Relaxed structures: Pnma NdGaO3(001) on I-42d CuGaSe2(110)

2 cells of NdGaO3(001) on 2 of CuGaSe2(110), with [010] along [1-10]; the film is strained by +2.6% and +0.3% in the plane and −0.7% along its normal. The learned potential PET-MAD placed the film on the substrate, for up to three pairs of terminations. DFT then relaxed up to 6 Å on each side of the interface, with the rest of the substrate held and the rest of the film rigid, and the same atoms of each slab alone.

The interface (24 Cu, 52 Ga, 28 Nd, 84 O and 48 Se atoms), relaxed in r2SCAN+rVV10:
236
Lattice="4.6083 6.4309 0 -8.9742 6.4309 0 0 0 56" pbc="T T F"
Se -3.401 2.473 6.952
Se -5.584 8.904 6.952
Se -7.938 5.701 7.294
Se -1.146 5.7 7.294
Cu -1.494 3.41 7.898
Ga -5.898 6.819 7.872
Ga 0.893 6.819 7.872
Cu -3.676 9.841 7.898
Cu -6.474 9.459 9.094
Cu 0.317 9.459 9.094
Se 0.098 2.423 9.307
Se -4.485 5.522 9.302
Se 2.306 5.522 9.302
Ga -2.25 6.434 9.291
Ga 4.541 6.435 9.291
Se -2.085 8.853 9.307
Cu -5.586 6.423 11.247
Cu 1.205 6.423 11.247
Se -5.537 8.832 11.238
Se 1.254 8.832 11.238
Ga -1.067 3.226 11.262
Se -7.863 5.647 11.282
Se -1.071 5.647 11.282
Ga -3.25 9.657 11.262
Cu 0 0 13.241
Ga -4.487 3.215 13.241
Ga 2.304 3.215 13.241
Se -4.448 5.639 13.225
Se 2.343 5.639 13.225
Cu -2.183 6.431 13.241
Se 0.021 2.399 13.256
Se -2.161 8.83 13.256
Se -3.356 2.424 15.234
Cu -1.091 3.215 15.219
Se -1.07 5.615 15.203
Ga -5.579 6.431 15.219
Ga 1.213 6.431 15.219
Se -5.539 8.855 15.234
Cu -3.274 9.646 15.219
Se -3.253 12.045 15.203
Ga 0 0 17.196
Se 0.039 2.424 17.181
Cu -4.487 3.215 17.196
Cu 2.304 3.215 17.196
Se -4.466 5.615 17.212
Se 2.326 5.615 17.212
Ga -2.183 6.431 17.196
Se -2.144 8.855 17.181
Ga -1.091 3.215 19.174
Se -7.843 5.639 19.19
Se -1.052 5.639 19.19
Cu -5.579 6.431 19.174
Cu 1.213 6.431 19.174
Se -5.557 8.83 19.159
Se 1.234 8.83 19.159
Ga -3.274 9.646 19.174
Se -4.448 5.639 21.137
Se 2.343 5.639 21.137
Cu 0 0 21.152
Se 0.021 2.399 21.168
Ga -4.487 3.215 21.152
Ga 2.304 3.215 21.152
Cu -2.183 6.431 21.152
Se -2.161 8.83 21.168
Se -3.356 2.424 23.145
Cu -1.091 3.215 23.13
Se -1.07 5.615 23.115
Ga -5.579 6.431 23.13
Ga 1.213 6.431 23.13
Se -5.539 8.855 23.145
Cu -3.274 9.646 23.13
Se -3.253 12.045 23.115
Se 0.041 2.428 25.091
Cu -4.492 3.231 25.097
Cu 2.296 3.231 25.095
Se -4.482 5.619 25.139
Se 2.315 5.619 25.129
Ga -2.194 6.42 25.111
Ga 4.602 6.429 25.112
Se -2.134 8.85 25.07
Se -5.546 8.794 27.029
Se 1.239 8.791 27.035
Ga -3.273 9.659 27.038
Ga -1.103 3.227 27.068
Se -7.878 5.648 27.124
Se -1.088 5.648 27.125
Cu -5.6 6.393 27.131
Cu 1.194 6.38 27.113
Ga -4.404 3.298 28.971
Se -2.152 8.858 29.028
Ga -6.626 9.69 28.963
Se 0.02 2.402 29.067
Se 2.225 5.657 29.124
Cu -2.274 6.413 29.12
Cu 4.502 6.398 29.126
Se -4.547 5.677 29.158
O -3.558 2.659 30.548
O -5.859 8.935 30.534
O -1.235 5.606 30.709
O -7.909 5.767 30.703
Nd -3.659 9.959 31.523
Nd -1.396 3.454 31.647
Nd -5.995 6.688 31.65
Nd 0.667 6.767 31.586
O -1.236 8.19 31.784
Ga -4.702 3.38 31.921
Ga 2.098 3.385 31.91
O 3.399 4.838 31.879
Ga 4.376 6.545 31.854
Ga -2.419 6.554 31.853
O 0.888 1.8 32.121
O -3.5 4.908 32.201
O 0.782 4.552 32.634
O 2.842 7.412 32.606
O -3.744 7.722 32.604
O -1.624 10.696 32.632
O -1.369 6.126 33.432
O 0.691 8.925 33.408
O -5.921 9.248 33.434
O -3.785 12.281 33.473
O -1.351 3.391 34.008
O -5.842 6.599 34.037
Nd 3.118 5.068 34.336
Nd -1.421 8.3 34.341
Ga -0.14 4.946 34.379
Ga -6.915 4.976 34.392
Ga -4.642 8.133 34.361
Ga 2.195 8.159 34.375
Nd 1.139 1.599 34.525
Nd -3.327 4.806 34.545
O 1.158 6.449 34.743
O -3.376 9.693 34.698
O -5.455 4.261 35.54
O -0.971 1.066 35.556
O 0.936 3.788 35.597
O -3.527 7.008 35.578
O -1.273 5.343 35.941
O -5.748 8.562 35.945
O -3.162 2.65 35.961
O -7.645 5.839 35.997
O 3.32 4.91 36.664
O -1.167 8.126 36.664
Nd -1.177 3.279 37.032
Nd -5.664 6.495 37.032
Ga 2.163 3.292 37.093
Ga -2.324 6.507 37.093
Ga 4.467 6.507 37.094
Ga -0.02 9.723 37.094
Nd 1.011 6.521 37.157
Nd -3.476 9.737 37.157
O 1.008 1.67 37.523
O -3.479 4.885 37.523
O 3.021 7.077 38.309
O -1.466 10.293 38.309
O 1.222 4.369 38.382
O -3.265 7.584 38.382
O -1.023 5.974 38.495
O -5.51 9.19 38.495
O 0.779 8.687 38.57
O -3.708 11.902 38.57
O -1.233 3.277 39.357
O -5.72 6.493 39.357
Nd 3.256 4.912 39.723
Nd -1.231 8.127 39.723
Nd 1.065 1.671 39.848
Nd -3.422 4.886 39.848
Ga -0.081 4.9 39.786
Ga -4.568 8.115 39.786
Ga 2.224 8.115 39.786
Ga -2.263 11.331 39.786
O 1.073 6.52 40.215
O -3.414 9.735 40.215
O -0.942 1.109 41
O -5.429 4.324 41
O 0.861 3.822 41.074
O -3.626 7.037 41.074
O -1.384 5.427 41.189
O -5.871 8.643 41.189
O -3.184 2.719 41.263
O -7.671 5.935 41.263
O 3.32 4.91 42.048
O -1.167 8.126 42.048
Nd -1.177 3.279 42.416
Nd -5.664 6.495 42.416
Ga 2.163 3.292 42.477
Ga -2.324 6.507 42.477
Nd 1.011 6.521 42.541
Ga 4.467 6.507 42.478
Nd -3.476 9.737 42.541
Ga -0.02 9.723 42.478
O 1.008 1.67 42.906
O -3.479 4.885 42.906
O 3.021 7.077 43.693
O -1.466 10.293 43.693
O 1.222 4.369 43.766
O -3.265 7.584 43.766
O -1.043 5.976 43.929
O -5.53 9.191 43.929
O 0.807 8.698 43.986
O -3.68 11.913 43.986
O -1.322 3.336 44.874
O -5.809 6.551 44.874
Ga -0.046 4.88 45.226
Nd 3.275 4.906 45.242
Ga -4.533 8.095 45.226
Nd -1.212 8.122 45.242
Ga 2.225 8.072 45.212
Ga -2.262 11.287 45.212
Nd -3.323 4.782 45.26
Nd -7.81 7.997 45.26
O 1.199 6.393 45.629
O -3.288 9.608 45.629
O -0.916 0.983 46.286
O 0.992 3.7 46.334
O -5.403 4.198 46.286
O -3.495 6.916 46.334
O -3.306 2.494 46.796
O -1.178 5.503 46.775
O -7.793 5.709 46.796
O -5.665 8.719 46.775
O 3.408 4.813 47.811
O -1.079 8.029 47.811
Ga -0.231 0.208 47.884
Ga 1.987 3.316 47.904
Ga -4.718 3.423 47.884
Ga -2.5 6.531 47.904
Nd -1.172 3.235 47.979
Nd -5.659 6.45 47.979
Nd 1.073 6.491 48.024
Nd -3.414 9.706 48.024
O -3.245 4.719 48.246
O -7.732 7.935 48.246
O 0.752 4.341 48.914
O 3.018 7.485 48.887
O -3.735 7.557 48.914
O -1.469 10.7 48.887

The strained slab of Pnma NdGaO3(001) alone (28 Ga, 28 Nd and 84 O atoms), relaxed in r2SCAN+rVV10:
140
Lattice="4.6083 6.4309 0 -8.9742 6.4309 0 0 0 32" pbc="T T F"
O -3.212 2.328 7.011
O -0.958 5.441 7.004
O -7.699 5.544 7.012
O -5.445 8.656 7.004
O 3.002 5.105 7.59
O -1.485 8.32 7.59
Nd -1.253 3.284 7.834
Nd -5.74 6.5 7.834
Nd 0.95 6.575 7.928
Nd -3.537 9.791 7.928
Ga 2.296 3.284 7.96
Ga 4.496 6.372 7.969
Ga -2.191 6.499 7.96
Ga 0.009 9.587 7.969
O 0.838 1.813 8.093
O -3.649 5.028 8.093
O 3.064 7.297 9.035
O -1.423 10.513 9.035
O 0.972 4.346 9.07
O -3.516 7.561 9.069
O -1.188 6.185 9.545
O -5.675 9.401 9.545
O 0.649 8.789 9.575
O -3.838 12.005 9.575
O -1.475 3.461 10.135
O -5.963 6.677 10.135
Nd 1.038 1.668 10.595
Nd -3.449 4.883 10.595
Ga -0.165 4.931 10.594
Nd 3.067 5.076 10.556
Ga -4.652 8.146 10.594
Ga 2.165 8.175 10.61
Nd -1.419 8.291 10.556
Ga -2.322 11.39 10.61
O 1.141 6.453 10.983
O -3.346 9.668 10.983
O -0.972 1.153 11.779
O 0.837 3.759 11.827
O -5.459 4.368 11.779
O -3.65 6.975 11.826
O -3.229 2.68 12.142
O -1.365 5.384 12.086
O -7.717 5.895 12.142
O -5.852 8.6 12.086
O 3.256 4.944 12.869
O -1.231 8.159 12.869
Nd -1.241 3.312 13.237
Nd -5.728 6.528 13.237
Ga 2.099 3.325 13.298
Ga -2.388 6.54 13.298
Ga 4.403 6.54 13.299
Ga -0.084 9.756 13.299
Nd 0.947 6.555 13.363
Nd -3.54 9.77 13.363
O 0.944 1.703 13.728
O -3.543 4.918 13.728
O 2.958 7.11 14.514
O -1.529 10.326 14.514
O 1.158 4.402 14.587
O -3.329 7.617 14.587
O -1.087 6.007 14.7
O -5.574 9.223 14.7
O 0.716 8.72 14.775
O -3.772 11.935 14.775
O -1.297 3.31 15.562
O -5.784 6.526 15.562
Nd 3.193 4.945 15.928
Nd -1.294 8.16 15.928
Ga -0.144 4.933 15.991
Ga -4.632 8.148 15.991
Ga 2.16 8.148 15.991
Ga -2.327 11.364 15.991
Nd 1.001 1.704 16.053
Nd -3.486 4.919 16.053
O 1.009 6.553 16.42
O -3.478 9.768 16.42
O -1.006 1.142 17.205
O -5.493 4.357 17.205
O 0.797 3.855 17.279
O -3.69 7.07 17.279
O -1.448 5.46 17.394
O -5.935 8.676 17.394
O -3.248 2.753 17.468
O -7.735 5.968 17.468
O 3.256 4.944 18.253
O -1.231 8.159 18.253
Nd -1.241 3.312 18.621
Nd -5.728 6.528 18.621
Ga 2.099 3.325 18.682
Ga -2.388 6.54 18.682
Ga 4.403 6.54 18.683
Nd 0.947 6.555 18.746
Nd -3.54 9.77 18.746
Ga -0.084 9.756 18.683
O 0.944 1.703 19.111
O -3.543 4.918 19.111
O 2.958 7.11 19.898
O -1.529 10.326 19.898
O 1.158 4.402 19.971
O -3.329 7.617 19.971
O -1.107 6.009 20.134
O -5.594 9.225 20.134
O 0.743 8.731 20.191
O -3.744 11.947 20.191
O -1.386 3.369 21.079
O -5.873 6.585 21.079
Ga -0.11 4.913 21.431
Nd 3.211 4.939 21.447
Ga -4.597 8.129 21.431
Ga 2.161 8.105 21.417
Nd -1.276 8.155 21.447
Ga -2.326 11.32 21.417
Nd 1.1 1.599 21.465
Nd -3.387 4.815 21.465
O 1.135 6.426 21.834
O -3.352 9.641 21.834
O -0.98 1.016 22.491
O 0.928 3.734 22.539
O -5.467 4.231 22.491
O -3.559 6.949 22.539
O -3.37 2.527 23.001
O -1.242 5.536 22.98
O -7.857 5.742 23.001
O -5.729 8.752 22.98
O 3.344 4.846 24.016
O -1.143 8.062 24.016
Ga -0.295 0.241 24.089
Ga 1.924 3.349 24.109
Ga -4.782 3.456 24.089
Ga -2.563 6.564 24.109
Nd -1.236 3.268 24.184
Nd -5.723 6.483 24.184
Nd 1.009 6.524 24.229
Nd -3.478 9.739 24.229
O -3.309 4.752 24.451
O -7.796 7.968 24.451
O 0.688 4.374 25.119
O 2.954 7.518 25.092
O -3.799 7.59 25.119
O -1.533 10.733 25.092

The interface (24 Cu, 52 Ga, 28 Nd, 84 O and 48 Se atoms), relaxed in r2SCAN+rVV10:
236
Lattice="4.6083 6.4309 0 -8.9742 6.4309 0 0 0 56" pbc="T T F"
Se -3.401 2.473 6.687
Se -5.584 8.904 6.687
Se -7.938 5.701 7.029
Se -1.146 5.7 7.029
Cu -1.494 3.41 7.633
Ga -5.898 6.819 7.608
Ga 0.893 6.819 7.608
Cu -3.676 9.841 7.633
Cu -6.474 9.459 8.829
Cu 0.317 9.459 8.829
Se 0.098 2.423 9.042
Se -4.485 5.522 9.037
Se 2.306 5.522 9.037
Ga -2.25 6.434 9.027
Ga 4.541 6.435 9.027
Se -2.085 8.853 9.042
Ga -1.067 3.226 10.997
Se -7.863 5.647 11.017
Se -1.071 5.647 11.017
Cu -5.586 6.423 10.982
Cu 1.205 6.423 10.982
Se -5.537 8.832 10.973
Se 1.254 8.832 10.973
Ga -3.25 9.657 10.997
Cu 0 0 12.976
Se 0.021 2.399 12.991
Ga -4.487 3.215 12.976
Ga 2.304 3.215 12.976
Se -4.448 5.639 12.96
Se 2.343 5.639 12.96
Cu -2.183 6.431 12.976
Se -2.161 8.83 12.991
Se -1.07 5.615 14.938
Se -3.253 12.045 14.938
Se -3.356 2.424 14.969
Cu -1.091 3.215 14.954
Ga -5.579 6.431 14.954
Ga 1.213 6.431 14.954
Se -5.539 8.855 14.969
Cu -3.274 9.646 14.954
Ga 0 0 16.932
Se 0.039 2.424 16.916
Cu -4.487 3.215 16.932
Cu 2.304 3.215 16.932
Se -4.466 5.615 16.947
Se 2.326 5.615 16.947
Ga -2.183 6.431 16.932
Se -2.144 8.855 16.916
Ga -1.091 3.215 18.91
Se -7.843 5.639 18.925
Se -1.052 5.639 18.925
Cu -5.579 6.431 18.91
Cu 1.213 6.431 18.91
Se -5.557 8.83 18.894
Se 1.234 8.83 18.894
Ga -3.274 9.646 18.91
Cu 0 0 20.887
Se 0.021 2.399 20.903
Ga -4.487 3.215 20.887
Ga 2.304 3.215 20.887
Se -4.448 5.639 20.872
Se 2.343 5.639 20.872
Cu -2.183 6.431 20.887
Se -2.161 8.83 20.903
Se -1.07 5.615 22.85
Se -3.253 12.045 22.85
Se -3.356 2.424 22.88
Cu -1.091 3.215 22.865
Ga -5.579 6.431 22.865
Ga 1.213 6.431 22.865
Se -5.539 8.855 22.88
Cu -3.274 9.646 22.865
Se 0.066 2.416 24.807
Se -4.45 5.6 24.844
Ga 4.589 6.418 24.845
Ga -2.176 6.452 24.838
Se -2.145 8.879 24.82
Se 2.312 5.596 24.863
Cu -6.646 9.634 24.872
Cu 0.126 9.632 24.86
Ga -1.113 3.231 26.743
Cu -5.589 6.429 26.749
Se -5.534 8.817 26.841
Se 1.275 8.751 26.784
Ga -3.276 9.706 26.81
Se -1.074 5.637 26.854
Se -7.876 5.69 26.86
Cu 1.221 6.359 26.855
Cu -2.778 6.455 28.27
Ga -4.496 3.235 28.659
Se -2.121 8.731 28.687
Se -0.012 2.502 28.78
Ga 2.326 3.295 28.776
Se -4.846 5.552 28.837
Cu 4.496 6.492 28.763
Se 2.24 5.667 28.914
O -3.893 3.014 30.45
O -6.195 9.22 30.553
O -8.358 6.189 30.659
O -3.468 7.232 30.944
O 0.115 6.959 31.13
Nd 0.753 1.819 31.605
Nd 3.306 5.02 31.625
Nd -3.803 5.106 31.644
Ga 1.488 8.205 31.567
Ga -4.814 8.351 31.652
O -3.678 10.054 31.674
Ga -7.226 5.293 31.814
Nd -1.719 8.435 31.75
Ga -0.393 5.422 31.941
O -1.599 4.068 31.978
O -6.134 6.937 32.139
O 2.967 7.386 32.297
O -1.302 10.653 32.676
O 1.106 4.864 32.87
O 0.829 8.959 33.245
O -1.264 6.449 33.329
O -3.729 8 33.323
O -5.828 9.548 33.256
O -3.77 12.227 33.328
O 0.621 2.094 33.945
O -3.725 5.249 34.041
Ga -4.979 3.748 34.408
Nd -1.756 3.834 34.421
Ga 1.756 3.761 34.374
Nd 0.877 6.896 34.427
Nd -3.738 10.069 34.371
Ga -0.433 0.515 34.467
Ga -2.714 6.958 34.503
Nd -6.099 7.123 34.482
O 2.876 5.511 34.835
O -1.625 8.733 34.84
O -1.567 1.705 35.575
O 0.336 4.369 35.586
O -6.004 4.965 35.623
O -4.124 7.483 35.796
O -3.772 3.292 35.899
O -6.386 9.229 35.913
O -1.88 5.992 35.956
O -8.264 6.571 35.953
O 0.688 6.983 36.704
O -3.799 10.198 36.704
Ga -2.762 2.171 37.133
Nd 0.577 2.184 37.072
Ga -7.25 5.387 37.133
Nd -3.91 5.399 37.072
Ga -0.459 5.386 37.134
Ga -4.946 8.602 37.134
Nd 2.998 5.372 37.198
Nd -1.489 8.588 37.198
O -1.608 3.793 37.563
O -6.095 7.008 37.563
O 0.987 4.816 38.349
O -3.5 8.032 38.349
O 2.787 7.525 38.422
O -1.7 10.74 38.422
O 0.544 9.135 38.535
O -3.943 12.35 38.535
O -1.258 6.423 38.61
O -5.745 9.638 38.61
O 0.633 2.186 39.397
O -3.854 5.401 39.397
Ga -0.519 0.563 39.826
Ga -5.006 3.779 39.826
Ga 1.785 3.779 39.826
Ga -2.702 6.994 39.826
Nd 0.752 6.982 39.763
Nd -3.735 10.197 39.763
Nd -1.665 3.792 39.888
Nd -6.152 7.007 39.888
O 2.935 5.374 40.255
O -1.552 8.589 40.255
O 0.342 4.354 41.04
O -4.145 7.569 41.04
O -1.461 1.641 41.114
O -5.948 4.856 41.114
O -3.703 3.251 41.229
O -8.19 6.466 41.229
O -1.903 5.959 41.303
O -6.39 9.174 41.303
O 0.688 6.983 42.088
O -3.799 10.198 42.088
Ga -2.762 2.171 42.517
Nd 0.577 2.184 42.456
Ga -7.25 5.387 42.517
Nd -3.91 5.399 42.456
Ga -0.459 5.386 42.518
Ga -4.946 8.602 42.518
Nd 2.998 5.372 42.581
Nd -1.489 8.588 42.581
O -1.608 3.793 42.946
O -6.095 7.008 42.946
O 0.987 4.816 43.733
O -3.5 8.032 43.733
O 2.787 7.525 43.806
O -1.7 10.74 43.806
O -1.295 6.442 43.946
O -5.782 9.657 43.946
O 0.596 9.097 44.039
O -3.891 12.312 44.039
O 0.673 2.057 44.882
O -3.814 5.273 44.882
Ga -0.597 0.641 45.202
Ga 1.814 3.814 45.233
Ga -5.084 3.857 45.202
Ga -2.673 7.029 45.233
Nd -1.624 3.887 45.298
Nd -6.111 7.103 45.298
Nd 0.701 6.935 45.352
Nd -3.786 10.151 45.352
O 2.98 5.501 45.716
O -1.507 8.716 45.716
O 0.5 4.356 46.448
O -3.987 7.571 46.448
O -1.663 1.751 46.463
O -6.15 4.966 46.463
O -1.708 5.959 46.477
O -6.195 9.174 46.477
O -3.857 3.333 47.387
O -8.344 6.548 47.387
O 0.713 6.802 47.863
O -3.774 10.018 47.863
Ga -2.437 2.443 48.116
Nd 0.606 2.52 48.101
Ga -6.924 5.658 48.116
Nd -3.881 5.736 48.101
Ga -0.797 5.769 48.114
Nd 2.947 5.752 48.139
Ga -5.284 8.985 48.114
Nd -1.54 8.968 48.139
O -1.3 4.015 48.467
O -5.787 7.231 48.467
O 2.45 3.625 49.046
O -2.037 6.84 49.046
O -1.415 1.379 49.171
O -5.903 4.594 49.171

The strained slab of Pnma NdGaO3(001) alone (28 Ga, 28 Nd and 84 O atoms), relaxed in r2SCAN+rVV10:
140
Lattice="4.6083 6.4309 0 -8.9742 6.4309 0 0 0 32" pbc="T T F"
O -4.296 3.13 6.831
O -8.423 6.172 6.799
O -3.563 7.229 6.788
O -6.34 9.273 6.898
O 0.123 6.877 7.117
Ga -4.869 8.325 7.62
Nd 0.676 1.79 7.671
Ga 1.348 8.296 7.658
Nd -1.756 8.418 7.716
O -3.663 10.005 7.662
Nd 3.276 4.942 7.783
Nd -3.911 5.155 7.821
O -1.616 4.071 8.029
Ga -7.314 5.267 7.974
Ga -0.407 5.424 8.064
O 2.889 7.421 8.085
O -6.068 6.772 8.233
O 1.077 4.85 9.027
O -1.455 10.558 8.954
O -3.694 7.911 9.324
O -1.28 6.497 9.367
O 0.883 8.911 9.472
O -5.747 9.558 9.535
O -3.877 12.128 9.463
O 0.637 2.005 10.009
O -3.716 5.209 10.154
Nd -1.749 3.772 10.535
Ga 1.787 3.759 10.544
Nd -3.632 9.973 10.489
Ga -4.969 3.687 10.558
Ga -2.696 6.927 10.601
Nd 0.81 6.87 10.586
Nd -6.061 7.112 10.59
Ga -0.407 0.461 10.651
O 2.82 5.55 10.997
O -1.578 8.63 11.024
O -1.517 1.696 11.727
O 0.34 4.302 11.725
O -5.963 4.927 11.782
O -4.103 7.483 11.886
O -1.846 5.933 12.045
O -3.75 3.266 12.057
O -8.219 6.531 12.088
O -6.397 9.195 12.097
O 0.711 6.944 12.852
O -3.776 10.16 12.852
Nd 0.6 2.145 13.22
Nd -3.887 5.361 13.22
Ga -2.739 2.132 13.28
Ga -7.226 5.348 13.28
Ga -0.435 5.348 13.281
Nd 3.021 5.333 13.345
Nd -1.466 8.549 13.345
Ga -4.923 8.563 13.281
O -1.585 3.754 13.71
O -6.072 6.97 13.71
O 1.01 4.778 14.496
O -3.477 7.993 14.496
O 2.81 7.486 14.569
O -1.677 10.701 14.569
O 0.568 9.096 14.682
O -3.92 12.312 14.682
O -1.235 6.384 14.757
O -5.722 9.599 14.757
O 0.656 2.147 15.544
O -3.831 5.362 15.544
Nd 0.775 6.943 15.91
Nd -3.712 10.159 15.91
Ga -0.496 0.524 15.973
Ga -4.983 3.74 15.973
Ga 1.808 3.74 15.973
Nd -1.642 3.753 16.035
Nd -6.129 6.969 16.035
Ga -2.679 6.955 15.973
O 2.958 5.335 16.402
O -1.529 8.551 16.402
O 0.365 4.315 17.187
O -4.122 7.531 17.187
O -1.437 1.602 17.261
O -5.924 4.818 17.261
O -3.68 3.212 17.376
O -8.167 6.428 17.376
O -1.879 5.92 17.45
O -6.366 9.136 17.45
O 0.711 6.944 18.235
O -3.776 10.16 18.235
Nd 0.6 2.145 18.603
Nd -3.887 5.361 18.603
Ga -2.739 2.132 18.664
Ga -7.226 5.348 18.664
Ga -0.435 5.348 18.665
Nd 3.021 5.333 18.728
Nd -1.466 8.549 18.728
Ga -4.923 8.563 18.665
O -1.585 3.754 19.094
O -6.072 6.97 19.094
O 1.01 4.778 19.88
O -3.477 7.993 19.88
O 2.81 7.486 19.953
O -1.677 10.701 19.953
O -1.271 6.403 20.093
O -5.758 9.618 20.093
O 0.619 9.058 20.186
O -3.868 12.273 20.186
O 0.696 2.019 21.029
O -3.791 5.234 21.029
Ga -0.574 0.603 21.349
Ga -5.061 3.818 21.349
Nd -1.601 3.849 21.445
Ga 1.837 3.775 21.38
Ga -2.65 6.99 21.38
Nd -6.088 7.064 21.445
Nd 0.724 6.897 21.5
Nd -3.763 10.112 21.5
O 3.003 5.462 21.863
O -1.484 8.678 21.863
O -1.639 1.712 22.61
O 0.524 4.317 22.595
O -6.127 4.928 22.61
O -1.685 5.92 22.624
O -3.963 7.532 22.595
O -6.172 9.135 22.624
O -3.834 3.294 23.534
O -8.321 6.509 23.534
O 0.737 6.763 24.01
O -3.75 9.979 24.01
Nd 0.629 2.481 24.248
Nd -3.858 5.697 24.248
Ga -2.413 2.404 24.263
Ga -6.9 5.62 24.263
Ga -0.774 5.73 24.261
Nd 2.971 5.714 24.286
Ga -5.261 8.946 24.261
Nd -1.516 8.929 24.286
O -1.277 3.976 24.614
O -5.764 7.192 24.614
O 2.473 3.586 25.194
O -2.014 6.802 25.194
O -1.392 1.34 25.318
O -5.879 4.556 25.318
